Relaxed structures from a DFT study of atomic F adsorbed on Si(111), with one OH on each top Si atom

They can include metastable forms and reference structures, such as a clean host or a free molecule. Learned potentials proposed many of the starting structures, and made any amorphous part.

A slab (FH18O9Si54, net moment 1 μB), relaxed in r2SCAN+rVV10 with the first 27 atoms held:
82
Lattice="11.531 0 0 -5.7655 9.9862 0 0 0 28" pbc="T T F"
H 1.922 1.11 5
H 5.765 1.11 5
H 9.609 1.11 5
H 0 4.439 5
H 3.844 4.439 5
H 7.687 4.439 5
H -1.922 7.768 5
H 1.922 7.768 5
H 5.765 7.768 5
Si 1.922 1.11 6.495
Si 5.766 1.11 6.495
Si 9.609 1.11 6.495
Si 0 4.438 6.495
Si 3.844 4.438 6.495
Si 7.687 4.438 6.495
Si -1.922 7.767 6.495
Si 1.922 7.767 6.495
Si 5.766 7.767 6.495
Si 0 0 7.28
Si 3.844 0 7.28
Si 7.687 0 7.28
Si -1.922 3.329 7.28
Si 1.922 3.329 7.28
Si 5.766 3.329 7.28
Si -3.844 6.657 7.28
Si 0 6.657 7.28
Si 3.844 6.657 7.28
Si 3.845 0.024 9.636
Si 11.518 0.003 9.63
Si 1.921 3.328 9.645
Si 5.76 3.328 9.624
Si 9.611 3.32 9.626
Si 0.018 6.645 9.644
Si -3.831 6.665 9.598
Si 3.837 6.663 9.628
Si 1.919 9.979 9.628
Si -0.001 2.217 10.437
Si 7.682 2.215 10.398
Si -1.929 5.543 10.388
Si 5.774 5.558 10.354
Si -3.846 8.876 10.371
Si -0.01 8.873 10.405
Si 3.838 8.875 10.436
Si 3.844 2.244 10.47
Si 1.947 5.534 10.472
Si 7.671 2.171 12.743
Si -2.024 5.514 12.728
Si 5.765 5.542 12.662
Si -3.89 8.796 12.7
Si 0.001 2.19 12.8
Si 3.832 2.168 12.844
Si -0.041 8.832 12.751
Si 3.814 8.847 12.8
Si 1.899 5.533 12.851
Si 1.906 0.982 13.536
Si -0.102 4.44 13.499
Si 7.589 4.375 13.519
Si -1.972 7.716 13.518
Si 5.733 7.698 13.534
Si 5.774 1.045 13.559
Si 9.594 1.084 13.554
Si 1.875 7.759 13.589
Si 3.297 4.088 14.11
F 4.508 4.716 14.98
O 1.933 0.74 15.185
O 5.867 0.915 15.222
O 9.56 1.006 15.22
O 7.56 4.284 15.183
O -0.162 4.437 15.193
O -1.963 7.589 15.181
O 5.866 7.586 15.187
O 1.814 7.714 15.248
O 2.358 3.484 15.339
H 1.501 3.918 15.523
H 2.084 1.584 15.643
H 7.164 5.043 15.626
H -0.485 5.26 15.582
H 6.018 8.42 15.646
H 6.116 1.724 15.684
H 9.612 1.851 15.678
H -2.069 8.418 15.661
H 1.736 8.569 15.685

A slab (FH18O9Si54, net moment 1 μB), relaxed in r2SCAN+rVV10 with the first 27 atoms held:
82
Lattice="11.531 0 0 -5.7655 9.9862 0 0 0 28" pbc="T T F"
H 1.922 1.11 5
H 5.765 1.11 5
H 9.609 1.11 5
H 0 4.439 5
H 3.844 4.439 5
H 7.687 4.439 5
H -1.922 7.768 5
H 1.922 7.768 5
H 5.765 7.768 5
Si 1.922 1.11 6.495
Si 5.766 1.11 6.495
Si 9.609 1.11 6.495
Si 0 4.438 6.495
Si 3.844 4.438 6.495
Si 7.687 4.438 6.495
Si -1.922 7.767 6.495
Si 1.922 7.767 6.495
Si 5.766 7.767 6.495
Si 0 0 7.28
Si 3.844 0 7.28
Si 7.687 0 7.28
Si -1.922 3.329 7.28
Si 1.922 3.329 7.28
Si 5.766 3.329 7.28
Si -3.844 6.657 7.28
Si 0 6.657 7.28
Si 3.844 6.657 7.28
Si 3.861 0.003 9.605
Si 11.524 0 9.629
Si 1.911 3.335 9.62
Si 5.761 3.35 9.644
Si 9.596 3.323 9.625
Si 7.686 6.647 9.617
Si 0.01 6.654 9.628
Si 3.85 6.663 9.645
Si 1.939 9.98 9.647
Si -3.834 8.871 10.348
Si -0.008 2.222 10.403
Si 3.829 2.215 10.378
Si 7.672 2.218 10.425
Si -1.918 5.544 10.39
Si 1.931 5.545 10.424
Si 0.002 8.876 10.409
Si 5.77 5.574 10.471
Si 3.863 8.869 10.484
Si 3.781 2.15 12.712
Si -1.915 5.497 12.731
Si -3.83 8.824 12.657
Si -0.046 2.208 12.751
Si 7.626 2.193 12.781
Si 1.947 5.534 12.778
Si 5.783 5.543 12.85
Si -0.057 8.86 12.757
Si 3.815 8.892 12.869
Si 1.841 1.02 13.472
Si 3.85 4.34 13.528
Si 0.018 4.42 13.534
Si -1.962 7.694 13.521
Si 5.686 1.081 13.551
Si 9.561 1.136 13.589
Si 7.711 4.401 13.565
Si 1.844 7.758 13.561
Si 5.346 7.54 14.072
O 1.782 0.778 15.136
O 5.579 1.049 15.209
O 9.601 1.142 15.249
O 3.888 4.072 15.177
O -0.001 4.333 15.2
O 7.816 4.298 15.228
F 4.3 6.854 15.177
O -1.926 7.544 15.177
O 1.649 7.761 15.212
O 6.398 8.117 15.189
H -4.852 9.046 15.242
H 5.275 1.875 15.606
H 0.028 5.185 15.649
H 1.508 1.532 15.67
H 9.311 1.96 15.669
H 4.032 4.875 15.692
H 8.066 5.115 15.675
H 2.463 7.599 15.701
H -1.766 8.351 15.679

A slab (FH18O9Si54, net moment 1 μB), relaxed in r2SCAN+rVV10 with the first 27 atoms held:
82
Lattice="11.531 0 0 -5.7655 9.9862 0 0 0 28" pbc="T T F"
H 1.922 1.11 5
H 5.765 1.11 5
H 9.609 1.11 5
H 0 4.439 5
H 3.844 4.439 5
H 7.687 4.439 5
H -1.922 7.768 5
H 1.922 7.768 5
H 5.765 7.768 5
Si 1.922 1.11 6.495
Si 5.766 1.11 6.495
Si 9.609 1.11 6.495
Si 0 4.438 6.495
Si 3.844 4.438 6.495
Si 7.687 4.438 6.495
Si -1.922 7.767 6.495
Si 1.922 7.767 6.495
Si 5.766 7.767 6.495
Si 0 0 7.28
Si 3.844 0 7.28
Si 7.687 0 7.28
Si -1.922 3.329 7.28
Si 1.922 3.329 7.28
Si 5.766 3.329 7.28
Si -3.844 6.657 7.28
Si 0 6.657 7.28
Si 3.844 6.657 7.28
Si 3.86 0.012 9.605
Si 11.51 0.002 9.627
Si 1.92 3.334 9.627
Si 9.599 3.322 9.615
Si 5.758 3.352 9.645
Si 7.688 6.646 9.617
Si 0.01 6.653 9.625
Si 1.934 9.967 9.648
Si 3.859 6.666 9.651
Si -3.841 8.88 10.321
Si -0.007 2.226 10.396
Si 3.836 2.216 10.413
Si 7.674 2.212 10.393
Si -1.915 5.539 10.381
Si 1.936 5.551 10.42
Si -0.011 8.87 10.412
Si 5.779 5.572 10.486
Si 3.858 8.867 10.509
Si -3.835 8.854 12.619
Si -0.047 2.216 12.741
Si 7.637 2.179 12.732
Si -1.901 5.502 12.719
Si 3.801 2.158 12.764
Si 1.959 5.529 12.771
Si -0.074 8.84 12.762
Si 5.812 5.537 12.872
Si 3.816 8.877 12.911
Si 1.837 1.037 13.474
Si 5.725 1.061 13.545
Si 0.03 4.426 13.529
Si 7.746 4.37 13.548
Si -2.011 7.7 13.513
Si 9.562 1.139 13.579
Si 3.861 4.359 13.558
Si 1.826 7.733 13.579
Si 5.38 7.535 14.092
O 1.709 0.799 15.134
O 6.514 8.163 15.131
O 5.773 0.968 15.205
O 9.557 1.196 15.24
O 3.845 4.147 15.209
O 7.896 4.195 15.207
O 0.032 4.357 15.197
F 4.397 6.872 15.227
O -2.132 7.628 15.169
O 1.596 7.577 15.222
H -4.929 9.128 15.247
H -3.021 7.862 15.478
H 9.242 2.029 15.614
H 0.309 5.173 15.631
H 1.462 1.572 15.656
H 5.588 1.784 15.681
H 8.3 4.941 15.665
H 3.935 4.975 15.697
H 1.285 8.367 15.679

A slab (H18O9Si54), relaxed in r2SCAN+rVV10 with the first 27 atoms held:
81
Lattice="11.531 0 0 -5.7655 9.9862 0 0 0 28" pbc="T T F"
H 1.922 1.11 5
H 5.765 1.11 5
H 9.609 1.11 5
H 0 4.439 5
H 3.844 4.439 5
H 7.687 4.439 5
H -1.922 7.768 5
H 1.922 7.768 5
H 5.765 7.768 5
Si 1.922 1.11 6.495
Si 5.766 1.11 6.495
Si 9.609 1.11 6.495
Si 0 4.438 6.495
Si 3.844 4.438 6.495
Si 7.687 4.438 6.495
Si -1.922 7.767 6.495
Si 1.922 7.767 6.495
Si 5.766 7.767 6.495
Si 0 0 7.28
Si 3.844 0 7.28
Si 7.687 0 7.28
Si -1.922 3.329 7.28
Si 1.922 3.329 7.28
Si 5.766 3.329 7.28
Si -3.844 6.657 7.28
Si 0 6.657 7.28
Si 3.844 6.657 7.28
Si 0.001 0.001 9.628
Si 3.844 0.001 9.628
Si 7.688 0.001 9.628
Si -1.921 3.329 9.628
Si 1.922 3.329 9.628
Si 5.766 3.329 9.628
Si -3.844 6.658 9.628
Si 0 6.658 9.628
Si 3.844 6.658 9.628
Si 0.001 2.219 10.413
Si 3.845 2.219 10.413
Si 7.689 2.219 10.413
Si -1.921 5.548 10.413
Si 1.922 5.548 10.413
Si 5.766 5.548 10.414
Si -3.842 8.877 10.413
Si 0.001 8.877 10.413
Si 3.845 8.877 10.413
Si 0.001 2.191 12.767
Si 3.845 2.191 12.767
Si 7.689 2.191 12.767
Si -1.923 5.52 12.767
Si 1.921 5.519 12.766
Si 5.764 5.52 12.768
Si -3.842 8.848 12.767
Si 0.002 8.848 12.767
Si 3.846 8.848 12.767
Si 1.924 1.075 13.543
Si 5.768 1.074 13.543
Si 9.611 1.074 13.543
Si -0.001 4.403 13.543
Si 3.842 4.403 13.543
Si 7.686 4.403 13.543
Si -1.919 7.732 13.543
Si 1.925 7.731 13.543
Si 5.768 7.732 13.543
O 1.925 0.959 15.21
O 5.768 0.958 15.21
O 9.612 0.958 15.21
O -0.004 4.287 15.21
O 3.838 4.287 15.21
O 7.683 4.286 15.21
O -1.916 7.616 15.21
O 1.929 7.614 15.21
O 5.771 7.617 15.21
H 1.938 1.8 15.679
H 5.78 1.8 15.679
H 9.624 1.799 15.679
H -0.014 5.129 15.679
H 3.824 5.128 15.679
H 7.673 5.128 15.68
H -1.9 8.457 15.679
H 1.946 8.455 15.68
H 5.787 8.459 15.679
